Relaxed structures from a DFT study of a free-standing (001) film of 6 cation layers cut from monoclinic (P21/c) ZrO2; at +3% biaxial strain, bare

They can include metastable forms, forms that only their symmetry keeps from distorting, and reference structures, such as a clean host or a free molecule. Many lattices were held, and may come from another functional. Learned potentials proposed many of the starting structures, and made any amorphous part.

A bulk crystal (ZrO2), relaxed in r2SCAN+rVV10 with the lattice of the film's plane held:
{"group": "P2_1/c", "cell": {"a": 5.284, "b": 5.391, "c": 5.178, "beta": 100.45}, "sites": [["O", "4e", 0.0725, 0.1521, 0.8289], ["O", "4e", 0.4549, 0.7416, 0.9813], ["Zr", "4e", 0.2747, 0.0425, 0.2085]]}

A film (24 O and 12 Zr atoms), relaxed in r2SCAN+rVV10:
36
Lattice="5.2836 0 0 0 5.3906 0 0 0 29" pbc="T T F"
O 4.132 1.917 6.982
O 5.005 4.739 7.401
Zr 3.33 0.451 7.919
Zr 5.141 3.01 8.319
O 1.669 1.876 8.503
O 3.45 4.11 9.329
O 4.066 1.366 9.562
O 0.629 3.662 10.219
Zr 2.328 2.504 10.446
Zr 4.658 5.157 10.947
O 1.123 0.922 11.159
O 3.056 4.006 11.879
O 3.474 1.402 12.092
O 0.115 4.531 12.814
Zr 1.875 0.277 13.054
Zr 4.159 2.951 13.475
O 0.652 1.838 13.731
O 2.586 4.13 14.415
O 2.992 1.348 14.695
O 4.918 3.601 15.367
Zr 1.376 2.469 15.643
Zr 3.702 5.161 16.031
O 0.165 0.919 16.327
O 2.133 3.997 16.944
O 2.492 1.389 17.335
O 4.471 4.486 17.91
Zr 0.893 0.269 18.263
Zr 3.246 2.978 18.574
O 4.927 1.771 18.94
O 1.719 4.112 19.448
O 1.876 1.224 20.091
O 4.039 3.653 20.474
Zr 0.264 2.353 20.938
Zr 2.719 4.985 21.149
O 4.36 0.947 21.662
O 1.465 3.717 22.018

A film (24 O and 12 Zr atoms), relaxed in r2SCAN+rVV10:
36
Lattice="5.2836 0 0 0 5.3906 0 0 0 29" pbc="T T F"
O 4.188 1.785 7.001
O 1.335 4.542 7.276
Zr 2.926 0.514 7.844
Zr 0.128 3.17 8.018
O 1.558 1.801 8.543
O 3.814 4.291 8.839
O 3.834 1.338 9.615
O 0.713 3.724 10.015
Zr 2.295 2.426 10.472
Zr 4.685 5.146 10.726
O 1.045 0.986 11.16
O 3.108 4.024 11.633
O 3.391 1.418 12.146
O 0.161 4.432 12.637
Zr 1.839 0.267 13.029
Zr 4.187 2.974 13.369
O 0.578 1.742 13.746
O 2.605 4.092 14.275
O 2.917 1.3 14.724
O 4.943 3.649 15.254
Zr 1.334 2.417 15.631
Zr 3.682 5.124 15.97
O 0.078 0.959 16.363
O 2.131 3.974 16.854
O 2.415 1.367 17.366
O 4.479 4.404 17.839
Zr 0.839 0.244 18.273
Zr 3.23 2.965 18.527
O 4.811 1.666 18.985
O 1.69 4.052 19.385
O 1.71 1.098 20.16
O 3.967 3.59 20.456
Zr 0.113 2.22 20.981
Zr 2.599 4.877 21.156
O 4.189 0.849 21.724
O 1.337 3.605 21.999

A film (24 O and 12 Zr atoms), relaxed in r2SCAN+rVV10:
36
Lattice="5.2836 0 0 0 5.3906 0 0 0 29.2" pbc="T T F"
O 4.564 1.883 7.02
O 1.922 4.578 7.02
Zr 3.305 0.585 7.805
Zr 0.663 3.281 7.805
O 1.787 1.735 8.556
O 4.428 4.431 8.556
O 3.929 1.205 9.765
O 1.288 3.9 9.765
Zr 2.445 2.353 10.548
Zr 5.087 5.048 10.548
O 0.979 1.188 11.355
O 3.621 3.884 11.355
O 3.263 1.555 12.428
O 0.621 4.25 12.428
Zr 1.794 0.399 13.244
Zr 4.436 3.095 13.244
O 0.307 1.54 14.065
O 2.948 4.235 14.065
O 2.576 1.155 15.135
O 5.218 3.851 15.135
Zr 1.089 2.296 15.956
Zr 3.731 4.991 15.956
O 4.904 1.14 16.772
O 2.262 3.836 16.772
O 1.904 1.507 17.845
O 4.546 4.202 17.845
Zr 0.437 0.343 18.652
Zr 3.078 3.038 18.652
O 4.237 1.491 19.435
O 1.595 4.187 19.435
O 1.098 0.962 20.643
O 3.74 3.658 20.643
Zr 4.864 2.113 21.395
Zr 2.222 4.808 21.395
O 3.605 0.816 22.18
O 0.963 3.511 22.18
